Relaxed crystal structures

HfMn3N (Pm-3m), relaxed in r2SCAN:
{"group": "Pm-3m", "cell": {"a": 4.04}, "sites": [["Mn", "3c", 0, 0.5, 0.5], ["Hf", "1a", 0, 0, 0], ["N", "1b", 0.5, 0.5, 0.5]]}
